Relaxed structures from a DFT study of these cases:
- a 2-atom W cluster on Mo(110)
- a single W adatom on Mo(110)
- a 3-atom W cluster on Mo(110)
- a 4-atom W cluster on Mo(110)
- a 5-atom W cluster on Mo(110)
- a 6-atom W cluster on Mo(110)

They can include metastable forms and reference structures, such as a clean host or a free molecule. Learned potentials proposed many of the starting structures, and made any amorphous part.

A slab (Mo96W), relaxed in r2SCAN+rVV10 with the first 48 atoms held:
97
Lattice="10.8887 -7.6995 0 7.2591 10.266 0 0 0 25.2" pbc="T T F"
Mo 7.259 -5.133 2
Mo 9.981 -5.133 2
Mo 3.63 -2.566 2
Mo 6.352 -2.566 2
Mo 9.074 -2.566 2
Mo 11.796 -2.566 2
Mo 0 0 2
Mo 2.722 0 2
Mo 5.444 0 2
Mo 8.166 0 2
Mo 10.889 0 2
Mo 13.611 0 2
Mo 1.815 2.566 2
Mo 4.537 2.566 2
Mo 7.259 2.566 2
Mo 9.981 2.566 2
Mo 12.704 2.566 2
Mo 15.426 2.566 2
Mo 3.63 5.133 2
Mo 6.352 5.133 2
Mo 9.074 5.133 2
Mo 11.796 5.133 2
Mo 5.444 7.7 2
Mo 8.166 7.7 2
Mo 9.074 -6.416 4.223
Mo 5.444 -3.85 4.223
Mo 8.166 -3.85 4.223
Mo 10.889 -3.85 4.223
Mo 1.815 -1.283 4.223
Mo 4.537 -1.283 4.223
Mo 7.259 -1.283 4.223
Mo 9.981 -1.283 4.223
Mo 12.704 -1.283 4.223
Mo 0.907 1.283 4.223
Mo 3.63 1.283 4.223
Mo 6.352 1.283 4.223
Mo 9.074 1.283 4.223
Mo 11.796 1.283 4.223
Mo 14.518 1.283 4.223
Mo 2.722 3.85 4.223
Mo 5.444 3.85 4.223
Mo 8.166 3.85 4.223
Mo 10.889 3.85 4.223
Mo 13.611 3.85 4.223
Mo 4.537 6.416 4.223
Mo 7.259 6.416 4.223
Mo 9.981 6.416 4.223
Mo 6.352 8.983 4.223
Mo 3.652 -2.535 6.423
Mo 7.237 2.535 6.423
Mo 9.074 5.133 6.425
Mo 9.979 -5.136 6.451
Mo 12.702 -5.132 6.45
Mo 6.36 -2.569 6.458
Mo 9.076 -2.568 6.45
Mo 11.798 -2.564 6.451
Mo 2.717 0.008 6.458
Mo 5.444 0 6.463
Mo 8.171 -0.008 6.458
Mo 10.89 0.003 6.452
Mo 13.612 0.002 6.456
Mo 4.528 2.569 6.458
Mo 9.977 2.556 6.453
Mo 12.692 2.574 6.464
Mo 15.424 2.565 6.456
Mo 3.631 5.136 6.452
Mo 6.344 5.126 6.454
Mo 11.804 5.14 6.453
Mo 14.516 5.13 6.452
Mo 5.455 7.692 6.464
Mo 8.171 7.709 6.454
Mo 7.257 10.263 6.452
Mo 11.79 -6.412 8.586
Mo 5.473 -3.871 8.603
Mo 8.171 -3.855 8.586
Mo 10.889 -3.85 8.581
Mo 13.605 -3.846 8.586
Mo 4.528 -1.294 8.56
Mo 7.264 -1.287 8.584
Mo 9.988 -1.286 8.586
Mo 12.706 -1.28 8.586
Mo 3.624 1.287 8.585
Mo 6.359 1.295 8.56
Mo 9.104 1.264 8.603
Mo 11.8 1.293 8.602
Mo 14.518 1.283 8.59
Mo 8.151 3.826 8.599
Mo 13.602 3.842 8.602
Mo 16.33 3.846 8.586
Mo 5.417 3.872 8.602
Mo 4.544 6.423 8.602
Mo 9.998 6.438 8.599
Mo 6.348 8.974 8.602
Mo 9.044 9.001 8.602
Mo 10.858 3.871 8.711
Mo 7.29 6.394 8.711
W 9.072 5.135 10.394

A slab (Mo96W), relaxed in RPBE with the first 48 atoms held:
97
Lattice="10.9981 -7.7769 0 7.3321 10.3691 0 0 0 25.4533" pbc="T T F"
Mo 7.332 -5.185 2.02
Mo 10.081 -5.185 2.02
Mo 3.667 -2.592 2.02
Mo 6.416 -2.592 2.02
Mo 9.165 -2.592 2.02
Mo 11.915 -2.592 2.02
Mo 0 0 2.02
Mo 2.749 0 2.02
Mo 5.499 0 2.02
Mo 8.248 0 2.02
Mo 10.998 0 2.02
Mo 13.748 0 2.02
Mo 1.833 2.592 2.02
Mo 4.583 2.592 2.02
Mo 7.332 2.592 2.02
Mo 10.081 2.592 2.02
Mo 12.832 2.592 2.02
Mo 15.581 2.592 2.02
Mo 3.667 5.185 2.02
Mo 6.416 5.185 2.02
Mo 9.165 5.185 2.02
Mo 11.915 5.185 2.02
Mo 5.499 7.777 2.02
Mo 8.248 7.777 2.02
Mo 9.165 -6.481 4.265
Mo 5.499 -3.889 4.265
Mo 8.248 -3.889 4.265
Mo 10.998 -3.889 4.265
Mo 1.833 -1.296 4.265
Mo 4.583 -1.296 4.265
Mo 7.332 -1.296 4.265
Mo 10.081 -1.296 4.265
Mo 12.832 -1.296 4.265
Mo 0.916 1.296 4.265
Mo 3.667 1.296 4.265
Mo 6.416 1.296 4.265
Mo 9.165 1.296 4.265
Mo 11.915 1.296 4.265
Mo 14.664 1.296 4.265
Mo 2.749 3.889 4.265
Mo 5.499 3.889 4.265
Mo 8.248 3.889 4.265
Mo 10.998 3.889 4.265
Mo 13.748 3.889 4.265
Mo 4.583 6.48 4.265
Mo 7.332 6.48 4.265
Mo 10.081 6.48 4.265
Mo 6.416 9.073 4.265
Mo 10.079 -5.188 6.516
Mo 12.829 -5.183 6.515
Mo 3.688 -2.561 6.486
Mo 6.425 -2.595 6.523
Mo 9.168 -2.594 6.515
Mo 11.917 -2.589 6.516
Mo 2.744 0.008 6.523
Mo 5.499 0 6.527
Mo 8.254 -0.008 6.523
Mo 11 0.004 6.518
Mo 13.749 0.002 6.522
Mo 4.573 2.595 6.523
Mo 7.31 2.561 6.486
Mo 10.077 2.584 6.52
Mo 12.818 2.601 6.53
Mo 15.579 2.59 6.522
Mo 3.669 5.188 6.518
Mo 6.409 5.177 6.52
Mo 9.165 5.184 6.492
Mo 11.921 5.192 6.52
Mo 14.661 5.181 6.518
Mo 5.512 7.768 6.53
Mo 8.254 7.785 6.52
Mo 7.33 10.365 6.518
Mo 4.575 -1.307 8.635
Mo 6.423 1.306 8.635
Mo 11.908 -6.476 8.663
Mo 5.528 -3.91 8.679
Mo 8.255 -3.893 8.663
Mo 10.998 -3.889 8.66
Mo 13.741 -3.884 8.663
Mo 1.803 -1.276 8.679
Mo 7.339 -1.301 8.662
Mo 10.088 -1.301 8.663
Mo 12.834 -1.293 8.665
Mo 3.659 1.301 8.662
Mo 9.194 1.276 8.679
Mo 11.917 1.307 8.68
Mo 14.664 1.296 8.668
Mo 5.47 3.91 8.679
Mo 8.231 3.864 8.688
Mo 13.738 3.883 8.68
Mo 16.495 3.885 8.665
Mo 4.592 6.487 8.68
Mo 10.099 6.505 8.688
Mo 6.413 9.062 8.68
Mo 10.968 3.91 8.795
Mo 7.362 6.459 8.796
W 9.163 5.186 10.498

A slab (Mo96W), relaxed in PBEsol with the first 48 atoms held:
97
Lattice="10.8412 -7.6659 0 7.2275 10.2212 0 0 0 25.0901" pbc="T T F"
Mo 7.227 -5.111 1.991
Mo 9.938 -5.111 1.991
Mo 3.614 -2.555 1.991
Mo 6.324 -2.555 1.991
Mo 9.034 -2.555 1.991
Mo 11.745 -2.555 1.991
Mo 0 0 1.991
Mo 2.71 0 1.991
Mo 5.42 0 1.991
Mo 8.13 0 1.991
Mo 10.841 0 1.991
Mo 13.552 0 1.991
Mo 1.807 2.555 1.991
Mo 4.517 2.555 1.991
Mo 7.227 2.555 1.991
Mo 9.937 2.555 1.991
Mo 12.649 2.555 1.991
Mo 15.359 2.555 1.991
Mo 3.614 5.111 1.991
Mo 6.324 5.111 1.991
Mo 9.035 5.111 1.991
Mo 11.745 5.111 1.991
Mo 5.42 7.666 1.991
Mo 8.13 7.666 1.991
Mo 9.034 -6.388 4.205
Mo 5.42 -3.833 4.205
Mo 8.13 -3.833 4.205
Mo 10.841 -3.833 4.205
Mo 1.807 -1.277 4.205
Mo 4.517 -1.277 4.205
Mo 7.227 -1.278 4.205
Mo 9.938 -1.278 4.205
Mo 12.649 -1.277 4.205
Mo 0.903 1.277 4.205
Mo 3.614 1.277 4.205
Mo 6.324 1.277 4.205
Mo 9.034 1.277 4.205
Mo 11.745 1.277 4.205
Mo 14.455 1.277 4.205
Mo 2.71 3.833 4.205
Mo 5.42 3.833 4.205
Mo 8.13 3.833 4.205
Mo 10.841 3.833 4.205
Mo 13.552 3.833 4.205
Mo 4.517 6.388 4.205
Mo 7.227 6.388 4.205
Mo 9.938 6.388 4.205
Mo 6.324 8.944 4.205
Mo 9.935 -5.114 6.419
Mo 12.646 -5.109 6.417
Mo 6.332 -2.558 6.426
Mo 9.037 -2.557 6.417
Mo 11.747 -2.552 6.419
Mo 3.633 -2.528 6.392
Mo 2.705 0.007 6.426
Mo 5.421 0 6.43
Mo 8.137 -0.007 6.426
Mo 10.844 0.004 6.42
Mo 13.553 0.003 6.424
Mo 7.209 2.528 6.392
Mo 9.934 2.548 6.424
Mo 4.509 2.558 6.426
Mo 12.637 2.563 6.432
Mo 15.357 2.553 6.424
Mo 3.616 5.114 6.42
Mo 6.318 5.105 6.424
Mo 9.034 5.111 6.397
Mo 11.751 5.116 6.424
Mo 14.452 5.107 6.42
Mo 5.432 7.658 6.432
Mo 8.134 7.674 6.424
Mo 7.225 10.218 6.42
Mo 11.739 -6.382 8.54
Mo 8.138 -3.836 8.54
Mo 10.841 -3.833 8.537
Mo 13.544 -3.829 8.54
Mo 4.511 -1.287 8.514
Mo 7.235 -1.283 8.539
Mo 9.943 -1.284 8.54
Mo 12.65 -1.275 8.541
Mo 3.606 1.283 8.538
Mo 6.33 1.286 8.514
Mo 14.455 1.278 8.544
Mo 16.26 3.83 8.541
Mo 5.452 -3.853 8.557
Mo 1.777 -1.254 8.557
Mo 9.064 1.255 8.557
Mo 11.746 1.287 8.556
Mo 8.108 3.8 8.558
Mo 13.544 3.828 8.556
Mo 5.389 3.853 8.557
Mo 4.525 6.393 8.556
Mo 9.961 6.421 8.558
Mo 6.322 8.935 8.556
Mo 10.813 3.853 8.663
Mo 7.256 6.368 8.663
W 9.033 5.112 10.339

A slab (Mo96W2), relaxed in r2SCAN+rVV10 with the first 48 atoms held:
98
Lattice="10.8887 -7.6995 0 7.2591 10.266 0 0 0 25.2" pbc="T T F"
Mo 7.259 -5.133 2
Mo 9.981 -5.133 2
Mo 3.63 -2.566 2
Mo 6.352 -2.566 2
Mo 9.074 -2.566 2
Mo 11.796 -2.566 2
Mo 0 0 2
Mo 2.722 0 2
Mo 5.444 0 2
Mo 8.166 0 2
Mo 10.889 0 2
Mo 13.611 0 2
Mo 1.815 2.566 2
Mo 4.537 2.566 2
Mo 7.259 2.566 2
Mo 9.981 2.566 2
Mo 12.704 2.566 2
Mo 15.426 2.566 2
Mo 3.63 5.133 2
Mo 6.352 5.133 2
Mo 9.074 5.133 2
Mo 11.796 5.133 2
Mo 5.444 7.7 2
Mo 8.166 7.7 2
Mo 9.074 -6.416 4.223
Mo 5.444 -3.85 4.223
Mo 8.166 -3.85 4.223
Mo 10.889 -3.85 4.223
Mo 1.815 -1.283 4.223
Mo 4.537 -1.283 4.223
Mo 7.259 -1.283 4.223
Mo 9.981 -1.283 4.223
Mo 12.704 -1.283 4.223
Mo 0.907 1.283 4.223
Mo 3.63 1.283 4.223
Mo 6.352 1.283 4.223
Mo 9.074 1.283 4.223
Mo 11.796 1.283 4.223
Mo 14.518 1.283 4.223
Mo 2.722 3.85 4.223
Mo 5.444 3.85 4.223
Mo 8.166 3.85 4.223
Mo 10.889 3.85 4.223
Mo 13.611 3.85 4.223
Mo 4.537 6.416 4.223
Mo 7.259 6.416 4.223
Mo 9.981 6.416 4.223
Mo 6.352 8.983 4.223
Mo 3.629 -2.564 6.449
Mo 9.056 -2.581 6.435
Mo 11.77 -2.594 6.428
Mo 2.723 -0.002 6.449
Mo 10.891 0.002 6.44
Mo 13.609 -0.002 6.44
Mo 12.729 2.594 6.428
Mo 15.443 2.581 6.435
Mo 7.256 -5.122 6.465
Mo 9.985 -5.144 6.465
Mo 6.347 -2.564 6.454
Mo 0.004 -0.003 6.454
Mo 5.449 0.005 6.451
Mo 8.164 -0.007 6.461
Mo 16.336 0.007 6.461
Mo 1.819 2.559 6.456
Mo 4.539 2.562 6.451
Mo 7.264 2.565 6.458
Mo 9.983 2.573 6.456
Mo 3.628 5.126 6.457
Mo 6.347 5.134 6.458
Mo 9.072 5.137 6.451
Mo 11.792 5.14 6.456
Mo 8.161 7.695 6.45
Mo 10.902 -3.873 8.575
Mo 5.436 -3.842 8.589
Mo 8.183 -3.809 8.568
Mo 4.54 -1.271 8.58
Mo 7.251 -1.267 8.596
Mo 10.035 -1.257 8.65
Mo 0.916 1.276 8.589
Mo 3.626 1.264 8.588
Mo 6.374 1.288 8.606
Mo 2.766 3.828 8.607
Mo 5.445 3.844 8.603
Mo 16.317 3.809 8.567
Mo 8.165 3.855 8.602
Mo 10.845 3.872 8.607
Mo 13.598 3.873 8.575
Mo 7.237 6.413 8.605
Mo 9.984 6.435 8.588
Mo 6.36 8.966 8.597
Mo 9.071 8.97 8.58
Mo 12.716 -1.353 8.667
Mo 9.048 1.301 8.662
Mo 14.464 1.256 8.65
Mo 11.783 1.353 8.668
Mo 4.562 6.399 8.662
W 13.5 -0.053 10.537
W 10.999 0.052 10.536

A slab (Mo96W2), relaxed in RPBE with the first 48 atoms held:
98
Lattice="10.9981 -7.7769 0 7.3321 10.3691 0 0 0 25.4533" pbc="T T F"
Mo 7.332 -5.185 2.02
Mo 10.081 -5.185 2.02
Mo 3.667 -2.592 2.02
Mo 6.416 -2.592 2.02
Mo 9.165 -2.592 2.02
Mo 11.915 -2.592 2.02
Mo 0 0 2.02
Mo 2.749 0 2.02
Mo 5.499 0 2.02
Mo 8.248 0 2.02
Mo 10.998 0 2.02
Mo 13.748 0 2.02
Mo 1.833 2.592 2.02
Mo 4.583 2.592 2.02
Mo 7.332 2.592 2.02
Mo 10.081 2.592 2.02
Mo 12.832 2.592 2.02
Mo 15.581 2.592 2.02
Mo 3.667 5.185 2.02
Mo 6.416 5.185 2.02
Mo 9.165 5.185 2.02
Mo 11.915 5.185 2.02
Mo 5.499 7.777 2.02
Mo 8.248 7.777 2.02
Mo 9.165 -6.481 4.265
Mo 5.499 -3.889 4.265
Mo 8.248 -3.889 4.265
Mo 10.998 -3.889 4.265
Mo 1.833 -1.296 4.265
Mo 4.583 -1.296 4.265
Mo 7.332 -1.296 4.265
Mo 10.081 -1.296 4.265
Mo 12.832 -1.296 4.265
Mo 0.916 1.296 4.265
Mo 3.667 1.296 4.265
Mo 6.416 1.296 4.265
Mo 9.165 1.296 4.265
Mo 11.915 1.296 4.265
Mo 14.664 1.296 4.265
Mo 2.749 3.889 4.265
Mo 5.499 3.889 4.265
Mo 8.248 3.889 4.265
Mo 10.998 3.889 4.265
Mo 13.748 3.889 4.265
Mo 4.583 6.48 4.265
Mo 7.332 6.48 4.265
Mo 10.081 6.48 4.265
Mo 6.416 9.073 4.265
Mo 7.329 -5.173 6.531
Mo 10.085 -5.196 6.531
Mo 3.664 -2.59 6.513
Mo 6.41 -2.589 6.518
Mo 9.147 -2.606 6.497
Mo 11.884 -2.618 6.492
Mo 14.659 -2.597 6.524
Mo 0.005 -0.003 6.519
Mo 2.751 -0.003 6.513
Mo 5.506 0.005 6.516
Mo 8.247 -0.008 6.526
Mo 11.002 0.003 6.509
Mo 13.744 -0.003 6.509
Mo 16.499 0.008 6.526
Mo 1.837 2.586 6.521
Mo 4.586 2.589 6.516
Mo 7.339 2.59 6.524
Mo 10.087 2.597 6.524
Mo 12.862 2.618 6.492
Mo 15.599 2.606 6.497
Mo 6.409 5.187 6.524
Mo 9.162 5.187 6.516
Mo 11.911 5.191 6.521
Mo 8.242 7.772 6.515
Mo 11.006 -3.908 8.646
Mo 8.263 -3.844 8.642
Mo 16.483 3.844 8.643
Mo 13.739 3.908 8.646
Mo 5.488 -3.874 8.665
Mo 4.584 -1.285 8.66
Mo 7.327 -1.279 8.673
Mo 10.139 -1.261 8.74
Mo 0.928 1.282 8.665
Mo 3.666 1.273 8.665
Mo 6.439 1.297 8.685
Mo 9.136 1.318 8.743
Mo 14.606 1.261 8.74
Mo 2.785 3.869 8.68
Mo 5.498 3.882 8.677
Mo 8.25 3.894 8.678
Mo 10.963 3.908 8.68
Mo 4.612 6.459 8.743
Mo 7.308 6.479 8.685
Mo 10.082 6.504 8.665
Mo 6.42 9.056 8.673
Mo 9.164 9.062 8.66
Mo 12.848 -1.364 8.763
Mo 11.898 1.363 8.764
W 13.636 -0.051 10.654
W 11.111 0.051 10.655

A slab (Mo96W2), relaxed in PBEsol with the first 48 atoms held:
98
Lattice="10.8412 -7.6659 0 7.2275 10.2212 0 0 0 25.0901" pbc="T T F"
Mo 7.227 -5.111 1.991
Mo 9.938 -5.111 1.991
Mo 3.614 -2.555 1.991
Mo 6.324 -2.555 1.991
Mo 9.034 -2.555 1.991
Mo 11.745 -2.555 1.991
Mo 0 0 1.991
Mo 2.71 0 1.991
Mo 5.42 0 1.991
Mo 8.13 0 1.991
Mo 10.841 0 1.991
Mo 13.552 0 1.991
Mo 1.807 2.555 1.991
Mo 4.517 2.555 1.991
Mo 7.227 2.555 1.991
Mo 9.937 2.555 1.991
Mo 12.649 2.555 1.991
Mo 15.359 2.555 1.991
Mo 3.614 5.111 1.991
Mo 6.324 5.111 1.991
Mo 9.035 5.111 1.991
Mo 11.745 5.111 1.991
Mo 5.42 7.666 1.991
Mo 8.13 7.666 1.991
Mo 9.034 -6.388 4.205
Mo 5.42 -3.833 4.205
Mo 8.13 -3.833 4.205
Mo 10.841 -3.833 4.205
Mo 1.807 -1.277 4.205
Mo 4.517 -1.277 4.205
Mo 7.227 -1.278 4.205
Mo 9.938 -1.278 4.205
Mo 12.649 -1.277 4.205
Mo 0.903 1.277 4.205
Mo 3.614 1.277 4.205
Mo 6.324 1.277 4.205
Mo 9.034 1.277 4.205
Mo 11.745 1.277 4.205
Mo 14.455 1.277 4.205
Mo 2.71 3.833 4.205
Mo 5.42 3.833 4.205
Mo 8.13 3.833 4.205
Mo 10.841 3.833 4.205
Mo 13.552 3.833 4.205
Mo 4.517 6.388 4.205
Mo 7.227 6.388 4.205
Mo 9.938 6.388 4.205
Mo 6.324 8.944 4.205
Mo 7.224 -5.099 6.433
Mo 9.941 -5.122 6.433
Mo 3.612 -2.553 6.416
Mo 6.32 -2.551 6.422
Mo 9.02 -2.565 6.405
Mo 11.719 -2.578 6.399
Mo 2.712 -0.002 6.416
Mo 5.427 0.005 6.419
Mo 8.13 -0.005 6.429
Mo 10.844 0.005 6.412
Mo 13.549 -0.005 6.412
Mo 16.263 0.005 6.429
Mo 1.811 2.549 6.424
Mo 4.521 2.553 6.419
Mo 7.233 2.554 6.427
Mo 9.94 2.561 6.426
Mo 12.674 2.578 6.399
Mo 15.373 2.565 6.405
Mo 3.611 5.105 6.426
Mo 6.319 5.112 6.427
Mo 9.031 5.113 6.419
Mo 11.741 5.117 6.424
Mo 8.125 7.661 6.419
Mo 7.231 10.217 6.422
Mo 10.85 -3.857 8.527
Mo 5.412 -3.818 8.543
Mo 8.143 -3.793 8.522
Mo 4.518 -1.269 8.536
Mo 0.912 1.262 8.543
Mo 3.613 1.257 8.541
Mo 16.249 3.793 8.522
Mo 13.543 3.857 8.527
Mo 9.938 6.409 8.541
Mo 9.034 8.936 8.536
Mo 7.221 -1.261 8.552
Mo 9.986 -1.252 8.61
Mo 12.658 -1.35 8.624
Mo 6.343 1.277 8.561
Mo 9.009 1.298 8.616
Mo 11.735 1.35 8.623
Mo 14.407 1.252 8.609
Mo 2.745 3.808 8.559
Mo 5.421 3.826 8.555
Mo 8.131 3.84 8.555
Mo 10.806 3.858 8.559
Mo 4.543 6.368 8.616
Mo 7.208 6.388 8.561
Mo 6.33 8.927 8.552
W 10.952 0.049 10.491
W 13.441 -0.048 10.491

A slab (Mo96W3), relaxed in r2SCAN+rVV10 with the first 48 atoms held:
99
Lattice="10.8887 -7.6995 0 7.2591 10.266 0 0 0 25.2" pbc="T T F"
Mo 7.259 -5.133 2
Mo 9.981 -5.133 2
Mo 3.63 -2.566 2
Mo 6.352 -2.566 2
Mo 9.074 -2.566 2
Mo 11.796 -2.566 2
Mo 0 0 2
Mo 2.722 0 2
Mo 5.444 0 2
Mo 8.166 0 2
Mo 10.889 0 2
Mo 13.611 0 2
Mo 1.815 2.566 2
Mo 4.537 2.566 2
Mo 7.259 2.566 2
Mo 9.981 2.566 2
Mo 12.704 2.566 2
Mo 15.426 2.566 2
Mo 3.63 5.133 2
Mo 6.352 5.133 2
Mo 9.074 5.133 2
Mo 11.796 5.133 2
Mo 5.444 7.7 2
Mo 8.166 7.7 2
Mo 9.074 -6.416 4.223
Mo 5.444 -3.85 4.223
Mo 8.166 -3.85 4.223
Mo 10.889 -3.85 4.223
Mo 1.815 -1.283 4.223
Mo 4.537 -1.283 4.223
Mo 7.259 -1.283 4.223
Mo 9.981 -1.283 4.223
Mo 12.704 -1.283 4.223
Mo 0.907 1.283 4.223
Mo 3.63 1.283 4.223
Mo 6.352 1.283 4.223
Mo 9.074 1.283 4.223
Mo 11.796 1.283 4.223
Mo 14.518 1.283 4.223
Mo 2.722 3.85 4.223
Mo 5.444 3.85 4.223
Mo 8.166 3.85 4.223
Mo 10.889 3.85 4.223
Mo 13.611 3.85 4.223
Mo 4.537 6.416 4.223
Mo 7.259 6.416 4.223
Mo 9.981 6.416 4.223
Mo 6.352 8.983 4.223
Mo 9.968 -5.152 6.439
Mo 12.682 -5.153 6.435
Mo 9.062 -2.594 6.435
Mo 11.796 -2.566 6.441
Mo 5.444 0 6.446
Mo 10.887 0.003 6.446
Mo 13.636 0.036 6.437
Mo 12.707 2.59 6.434
Mo 3.633 5.132 6.446
Mo 9.069 5.127 6.448
Mo 5.465 7.711 6.434
Mo 10.887 7.698 6.443
Mo 6.346 -2.562 6.456
Mo 2.728 -0.004 6.456
Mo 8.158 -0.005 6.462
Mo 4.535 2.557 6.461
Mo 7.258 2.566 6.464
Mo 9.983 2.576 6.459
Mo 15.431 2.574 6.472
Mo 6.36 5.138 6.459
Mo 11.792 5.139 6.451
Mo 14.507 5.137 6.461
Mo 8.174 7.698 6.451
Mo 7.266 10.257 6.461
Mo 9.1 -6.379 8.566
Mo 8.157 -3.837 8.568
Mo 10.922 -3.803 8.64
Mo 4.523 -1.303 8.587
Mo 7.229 -1.251 8.613
Mo 15.404 -1.303 8.649
Mo 0.922 1.278 8.568
Mo 3.67 1.265 8.613
Mo 6.351 1.282 8.616
Mo 11.784 1.257 8.649
Mo 14.536 1.308 8.582
Mo 8.151 3.828 8.624
Mo 13.575 3.848 8.571
Mo 10.87 3.856 8.597
Mo 7.271 6.401 8.598
Mo 9.975 6.407 8.578
Mo 12.69 6.422 8.586
Mo 6.362 8.948 8.571
Mo 9.084 8.972 8.586
Mo 9.923 -1.269 8.684
Mo 12.736 -1.237 8.687
Mo 9.047 1.306 8.675
Mo 2.755 3.799 8.684
Mo 5.474 3.832 8.675
W 14.453 -2.581 10.539
W 10.897 -0.067 10.539
W 11.855 -2.484 10.581

A slab (Mo96W3), relaxed in RPBE with the first 48 atoms held:
99
Lattice="10.9981 -7.7769 0 7.3321 10.3691 0 0 0 25.4533" pbc="T T F"
Mo 7.332 -5.185 2.02
Mo 10.081 -5.185 2.02
Mo 3.667 -2.592 2.02
Mo 6.416 -2.592 2.02
Mo 9.165 -2.592 2.02
Mo 11.915 -2.592 2.02
Mo 0 0 2.02
Mo 2.749 0 2.02
Mo 5.499 0 2.02
Mo 8.248 0 2.02
Mo 10.998 0 2.02
Mo 13.748 0 2.02
Mo 1.833 2.592 2.02
Mo 4.583 2.592 2.02
Mo 7.332 2.592 2.02
Mo 10.081 2.592 2.02
Mo 12.832 2.592 2.02
Mo 15.581 2.592 2.02
Mo 3.667 5.185 2.02
Mo 6.416 5.185 2.02
Mo 9.165 5.185 2.02
Mo 11.915 5.185 2.02
Mo 5.499 7.777 2.02
Mo 8.248 7.777 2.02
Mo 9.165 -6.481 4.265
Mo 5.499 -3.889 4.265
Mo 8.248 -3.889 4.265
Mo 10.998 -3.889 4.265
Mo 1.833 -1.296 4.265
Mo 4.583 -1.296 4.265
Mo 7.332 -1.296 4.265
Mo 10.081 -1.296 4.265
Mo 12.832 -1.296 4.265
Mo 0.916 1.296 4.265
Mo 3.667 1.296 4.265
Mo 6.416 1.296 4.265
Mo 9.165 1.296 4.265
Mo 11.915 1.296 4.265
Mo 14.664 1.296 4.265
Mo 2.749 3.889 4.265
Mo 5.499 3.889 4.265
Mo 8.248 3.889 4.265
Mo 10.998 3.889 4.265
Mo 13.748 3.889 4.265
Mo 4.583 6.48 4.265
Mo 7.332 6.48 4.265
Mo 10.081 6.48 4.265
Mo 6.416 9.073 4.265
Mo 10.069 -5.202 6.502
Mo 12.806 -5.202 6.499
Mo 6.41 -2.588 6.52
Mo 9.157 -2.622 6.499
Mo 11.917 -2.589 6.512
Mo 2.756 -0.003 6.52
Mo 5.5 0.001 6.51
Mo 8.242 -0.007 6.528
Mo 10.999 0.001 6.516
Mo 13.774 0.038 6.502
Mo 4.579 2.584 6.528
Mo 7.331 2.591 6.529
Mo 10.085 2.601 6.525
Mo 12.834 2.615 6.497
Mo 15.587 2.602 6.535
Mo 3.667 5.186 6.516
Mo 6.422 5.19 6.526
Mo 9.159 5.177 6.513
Mo 11.909 5.191 6.516
Mo 14.653 5.188 6.525
Mo 5.52 7.787 6.497
Mo 8.257 7.774 6.516
Mo 10.997 7.775 6.509
Mo 7.339 10.36 6.525
Mo 9.193 -6.441 8.641
Mo 8.24 -3.878 8.643
Mo 0.929 1.292 8.643
Mo 13.71 3.887 8.646
Mo 6.427 9.037 8.645
Mo 11.035 -3.836 8.73
Mo 4.568 -1.317 8.665
Mo 7.301 -1.27 8.688
Mo 15.558 -1.319 8.739
Mo 3.701 1.276 8.687
Mo 6.415 1.295 8.694
Mo 11.9 1.267 8.739
Mo 14.685 1.326 8.652
Mo 8.233 3.867 8.702
Mo 10.982 3.895 8.675
Mo 7.344 6.467 8.675
Mo 10.075 6.471 8.658
Mo 12.817 6.487 8.663
Mo 9.176 9.062 8.663
Mo 10.023 -1.282 8.776
Mo 12.869 -1.243 8.786
Mo 9.134 1.32 8.753
Mo 2.783 3.838 8.776
Mo 5.532 3.867 8.753
W 14.6 -2.615 10.651
W 11.978 -2.502 10.699
W 10.998 -0.068 10.651
